Relaxed structures from a DFT study of SiCl2 adsorbed on Rh(211)

They can include metastable forms and reference structures, such as a clean host or a free molecule. Learned potentials proposed many of the starting structures, and made any amorphous part.

A slab (Cl2Rh72Si), relaxed in rev-vdW-DF2 with the first 36 atoms held:
75
Lattice="10.4379 0 0 -2.0876 10.227 0 0 0 25" pbc="T T F"
Rh 9.394 0.852 6
Rh 7.307 2.557 6
Rh 5.219 4.261 6
Rh 3.131 5.966 6
Rh 1.044 7.67 6
Rh -1.044 9.375 6
Rh 3.479 0 6.778
Rh 1.392 1.704 6.778
Rh -0.696 3.409 6.778
Rh 7.654 5.114 6.778
Rh 5.567 6.818 6.778
Rh 3.479 8.523 6.778
Rh 5.915 0.852 7.556
Rh 3.827 2.557 7.556
Rh 1.74 4.261 7.556
Rh -0.348 5.966 7.556
Rh 8.002 7.67 7.556
Rh 5.915 9.375 7.556
Rh 0 0 8.334
Rh 8.35 1.704 8.334
Rh 6.263 3.409 8.334
Rh 4.175 5.114 8.334
Rh 2.088 6.818 8.334
Rh 0 8.523 8.334
Rh 2.436 0.852 9.112
Rh 0.348 2.557 9.112
Rh 8.698 4.261 9.112
Rh 6.611 5.966 9.112
Rh 4.523 7.67 9.112
Rh 2.436 9.375 9.112
Rh 6.959 0 9.89
Rh 4.871 1.704 9.89
Rh 2.783 3.409 9.89
Rh 0.696 5.114 9.89
Rh -1.392 6.818 9.89
Rh 6.959 8.523 9.89
Rh 3.131 5.942 10.626
Rh 1.031 7.655 10.631
Rh -1.067 9.37 10.626
Rh 9.376 0.844 10.653
Rh 7.3 2.549 10.651
Rh 5.214 4.241 10.653
Rh 1.375 1.682 11.401
Rh 9.723 3.39 11.406
Rh 7.64 5.091 11.406
Rh 5.548 6.798 11.401
Rh 3.454 8.501 11.415
Rh 1.376 10.198 11.415
Rh 5.902 0.836 12.185
Rh 3.829 2.555 12.182
Rh 1.736 4.267 12.188
Rh -0.357 5.954 12.203
Rh 8.009 7.667 12.188
Rh 5.912 9.376 12.182
Rh 10.432 0.013 13.021
Rh 4.189 5.111 13.021
Rh 2.123 6.794 12.973
Rh -0.031 8.553 12.973
Rh 8.345 1.709 13.051
Rh 6.269 3.405 13.051
Rh 2.427 0.861 13.706
Rh 0.336 2.548 13.695
Rh 8.712 4.279 13.714
Rh 6.605 5.953 13.695
Rh 4.534 7.664 13.706
Rh 2.394 9.324 13.864
Rh 4.834 1.659 14.422
Rh 2.761 3.359 14.414
Rh 6.914 8.49 14.414
Rh 4.834 10.181 14.422
Rh 0.741 5.123 14.499
Rh -1.392 6.865 14.5
Si 1.027 7.65 14.961
Cl 1.881 6.136 16.436
Cl -0.625 8.181 16.438

A slab (Cl2Rh72Si), relaxed in rev-vdW-DF2 with the first 36 atoms held:
75
Lattice="10.4379 0 0 -2.0876 10.227 0 0 0 25" pbc="T T F"
Rh 9.394 0.852 6
Rh 7.307 2.557 6
Rh 5.219 4.261 6
Rh 3.131 5.966 6
Rh 1.044 7.67 6
Rh -1.044 9.375 6
Rh 3.479 0 6.778
Rh 1.392 1.704 6.778
Rh -0.696 3.409 6.778
Rh 7.654 5.114 6.778
Rh 5.567 6.818 6.778
Rh 3.479 8.523 6.778
Rh 5.915 0.852 7.556
Rh 3.827 2.557 7.556
Rh 1.74 4.261 7.556
Rh -0.348 5.966 7.556
Rh 8.002 7.67 7.556
Rh 5.915 9.375 7.556
Rh 0 0 8.334
Rh 8.35 1.704 8.334
Rh 6.263 3.409 8.334
Rh 4.175 5.114 8.334
Rh 2.088 6.818 8.334
Rh 0 8.523 8.334
Rh 2.436 0.852 9.112
Rh 0.348 2.557 9.112
Rh 8.698 4.261 9.112
Rh 6.611 5.966 9.112
Rh 4.523 7.67 9.112
Rh 2.436 9.375 9.112
Rh 6.959 0 9.89
Rh 4.871 1.704 9.89
Rh 2.783 3.409 9.89
Rh 0.696 5.114 9.89
Rh -1.392 6.818 9.89
Rh 6.959 8.523 9.89
Rh 7.299 2.54 10.635
Rh 5.202 4.247 10.649
Rh 3.112 5.953 10.635
Rh -1.057 9.359 10.649
Rh 9.386 0.832 10.655
Rh 1.029 7.657 10.652
Rh 1.378 1.682 11.403
Rh 9.723 3.384 11.397
Rh 7.628 5.09 11.408
Rh 5.548 6.795 11.404
Rh 3.459 8.501 11.397
Rh 1.374 10.203 11.405
Rh 5.917 0.856 12.192
Rh 3.839 2.536 12.213
Rh 1.748 4.257 12.18
Rh -0.35 5.964 12.177
Rh 7.994 7.676 12.176
Rh 5.901 9.386 12.199
Rh 0.004 0.003 13.037
Rh 8.349 1.7 13.02
Rh 6.31 3.406 13.046
Rh 4.155 5.163 13.038
Rh 2.079 6.815 13.027
Rh -0.006 8.521 13.037
Rh 2.421 0.841 13.704
Rh 0.32 2.542 13.692
Rh 8.722 4.262 13.705
Rh 6.619 5.971 13.744
Rh 4.516 7.686 13.697
Rh 2.405 9.332 13.687
Rh 2.73 3.383 14.444
Rh 0.67 5.068 14.419
Rh 9.024 6.785 14.415
Rh 6.939 8.49 14.417
Rh 4.837 1.684 14.506
Rh 4.865 10.173 14.458
Si 5.003 4.047 14.932
Cl 5.951 0.765 16.397
Cl 5.574 4.756 16.799

A slab (Cl2Rh72Si), relaxed in rev-vdW-DF2 with the first 36 atoms held:
75
Lattice="10.4379 0 0 -2.0876 10.227 0 0 0 25" pbc="T T F"
Rh 9.394 0.852 6
Rh 7.307 2.557 6
Rh 5.219 4.261 6
Rh 3.131 5.966 6
Rh 1.044 7.67 6
Rh -1.044 9.375 6
Rh 3.479 0 6.778
Rh 1.392 1.704 6.778
Rh -0.696 3.409 6.778
Rh 7.654 5.114 6.778
Rh 5.567 6.818 6.778
Rh 3.479 8.523 6.778
Rh 5.915 0.852 7.556
Rh 3.827 2.557 7.556
Rh 1.74 4.261 7.556
Rh -0.348 5.966 7.556
Rh 8.002 7.67 7.556
Rh 5.915 9.375 7.556
Rh 0 0 8.334
Rh 8.35 1.704 8.334
Rh 6.263 3.409 8.334
Rh 4.175 5.114 8.334
Rh 2.088 6.818 8.334
Rh 0 8.523 8.334
Rh 2.436 0.852 9.112
Rh 0.348 2.557 9.112
Rh 8.698 4.261 9.112
Rh 6.611 5.966 9.112
Rh 4.523 7.67 9.112
Rh 2.436 9.375 9.112
Rh 6.959 0 9.89
Rh 4.871 1.704 9.89
Rh 2.783 3.409 9.89
Rh 0.696 5.114 9.89
Rh -1.392 6.818 9.89
Rh 6.959 8.523 9.89
Rh 9.381 0.837 10.649
Rh 5.211 4.245 10.635
Rh 3.115 5.951 10.649
Rh 1.025 7.658 10.635
Rh 7.298 2.536 10.655
Rh -1.059 9.362 10.652
Rh 1.375 1.68 11.405
Rh 9.728 3.386 11.403
Rh 7.636 5.088 11.396
Rh 5.542 6.795 11.407
Rh 3.46 8.499 11.404
Rh 1.372 10.206 11.397
Rh 5.901 0.863 12.199
Rh 3.83 2.561 12.193
Rh 1.752 4.24 12.214
Rh -0.34 5.962 12.179
Rh 8.001 7.669 12.177
Rh 5.907 9.38 12.176
Rh 10.433 -0.001 13.037
Rh 8.354 1.708 13.038
Rh 6.261 3.406 13.019
Rh 4.222 5.111 13.044
Rh 2.068 6.868 13.039
Rh -0.008 8.519 13.027
Rh 2.405 0.81 13.686
Rh 0.333 2.546 13.705
Rh 8.67 4.246 13.692
Rh 6.634 5.966 13.704
Rh 4.532 7.676 13.744
Rh 2.429 9.389 13.698
Rh 0.641 5.087 14.444
Rh 9.02 6.773 14.419
Rh 6.938 8.49 14.415
Rh 4.852 10.194 14.417
Rh 4.864 1.648 14.458
Rh 2.749 3.388 14.507
Si 2.914 5.748 14.931
Cl 3.858 2.461 16.398
Cl 3.495 6.455 16.797

A slab (Cl2Rh72Si), relaxed in rev-vdW-DF2 with the first 36 atoms held:
75
Lattice="10.4379 0 0 -2.0876 10.227 0 0 0 25" pbc="T T F"
Rh 9.394 0.852 6
Rh 7.307 2.557 6
Rh 5.219 4.261 6
Rh 3.131 5.966 6
Rh 1.044 7.67 6
Rh -1.044 9.375 6
Rh 3.479 0 6.778
Rh 1.392 1.704 6.778
Rh -0.696 3.409 6.778
Rh 7.654 5.114 6.778
Rh 5.567 6.818 6.778
Rh 3.479 8.523 6.778
Rh 5.915 0.852 7.556
Rh 3.827 2.557 7.556
Rh 1.74 4.261 7.556
Rh -0.348 5.966 7.556
Rh 8.002 7.67 7.556
Rh 5.915 9.375 7.556
Rh 0 0 8.334
Rh 8.35 1.704 8.334
Rh 6.263 3.409 8.334
Rh 4.175 5.114 8.334
Rh 2.088 6.818 8.334
Rh 0 8.523 8.334
Rh 2.436 0.852 9.112
Rh 0.348 2.557 9.112
Rh 8.698 4.261 9.112
Rh 6.611 5.966 9.112
Rh 4.523 7.67 9.112
Rh 2.436 9.375 9.112
Rh 6.959 0 9.89
Rh 4.871 1.704 9.89
Rh 2.783 3.409 9.89
Rh 0.696 5.114 9.89
Rh -1.392 6.818 9.89
Rh 6.959 8.523 9.89
Rh 5.215 4.255 10.646
Rh 3.127 5.959 10.648
Rh 9.389 0.843 10.66
Rh 7.293 2.542 10.658
Rh 1.03 7.656 10.655
Rh -1.052 9.36 10.665
Rh 1.375 1.683 11.409
Rh 9.725 3.379 11.401
Rh 7.638 5.091 11.396
Rh 5.548 6.797 11.396
Rh 3.46 8.499 11.399
Rh 1.368 10.202 11.392
Rh 5.924 0.839 12.194
Rh 3.829 2.561 12.174
Rh 1.746 4.256 12.177
Rh -0.355 5.965 12.175
Rh 7.981 7.676 12.207
Rh 5.913 9.374 12.193
Rh 8.327 1.716 13.023
Rh 6.262 3.413 13.038
Rh 4.17 5.103 13.045
Rh 2.088 6.81 13.037
Rh 0.016 8.504 13.036
Rh 8.32 10.186 13.072
Rh 8.687 4.26 13.701
Rh 6.599 5.938 13.692
Rh 4.495 7.631 13.688
Rh 2.43 9.359 13.692
Rh 2.512 0.834 13.754
Rh 0.315 2.62 13.772
Rh 4.866 1.684 14.42
Rh 2.782 3.399 14.427
Rh 0.66 5.112 14.422
Rh 9.018 6.776 14.419
Rh 6.921 8.423 14.481
Rh 4.815 10.206 14.456
Si 0.672 0.786 15.116
Cl 5.728 9.214 16.37
Cl 0.527 0.427 17.129

A slab (Cl2Rh72Si), relaxed in rev-vdW-DF2 with the first 36 atoms held:
75
Lattice="10.4379 0 0 -2.0876 10.227 0 0 0 25" pbc="T T F"
Rh 9.394 0.852 6
Rh 7.307 2.557 6
Rh 5.219 4.261 6
Rh 3.131 5.966 6
Rh 1.044 7.67 6
Rh -1.044 9.375 6
Rh 3.479 0 6.778
Rh 1.392 1.704 6.778
Rh -0.696 3.409 6.778
Rh 7.654 5.114 6.778
Rh 5.567 6.818 6.778
Rh 3.479 8.523 6.778
Rh 5.915 0.852 7.556
Rh 3.827 2.557 7.556
Rh 1.74 4.261 7.556
Rh -0.348 5.966 7.556
Rh 8.002 7.67 7.556
Rh 5.915 9.375 7.556
Rh 0 0 8.334
Rh 8.35 1.704 8.334
Rh 6.263 3.409 8.334
Rh 4.175 5.114 8.334
Rh 2.088 6.818 8.334
Rh 0 8.523 8.334
Rh 2.436 0.852 9.112
Rh 0.348 2.557 9.112
Rh 8.698 4.261 9.112
Rh 6.611 5.966 9.112
Rh 4.523 7.67 9.112
Rh 2.436 9.375 9.112
Rh 6.959 0 9.89
Rh 4.871 1.704 9.89
Rh 2.783 3.409 9.89
Rh 0.696 5.114 9.89
Rh -1.392 6.818 9.89
Rh 6.959 8.523 9.89
Rh 7.299 2.536 10.635
Rh 5.208 4.242 10.649
Rh 3.117 5.955 10.635
Rh -1.056 9.358 10.649
Rh 9.385 0.835 10.652
Rh 1.026 7.658 10.655
Rh 1.372 1.683 11.405
Rh 9.725 3.385 11.396
Rh 7.635 5.09 11.404
Rh 5.55 6.788 11.407
Rh 3.459 8.499 11.396
Rh 1.372 10.209 11.403
Rh 5.909 0.859 12.18
Rh 3.805 2.564 12.214
Rh 1.744 4.264 12.193
Rh -0.335 5.954 12.199
Rh 8.009 7.663 12.176
Rh 5.914 9.373 12.177
Rh 8.349 1.695 13.027
Rh 6.315 3.4 13.039
Rh 4.164 5.159 13.044
Rh 2.084 6.816 13.019
Rh 0.002 8.526 13.038
Rh -2.087 10.221 13.037
Rh 2.429 0.835 13.705
Rh 0.312 2.518 13.686
Rh 8.714 4.257 13.698
Rh 6.614 5.975 13.744
Rh 4.519 7.694 13.704
Rh 2.426 9.344 13.692
Rh 4.857 1.645 14.444
Rh 9.018 6.792 14.417
Rh 6.931 8.495 14.415
Rh 4.832 10.193 14.419
Rh 2.769 3.371 14.507
Rh 0.643 5.094 14.458
Si 5.049 4.005 14.931
Cl 1.639 4.27 16.398
Cl 5.629 4.712 16.797
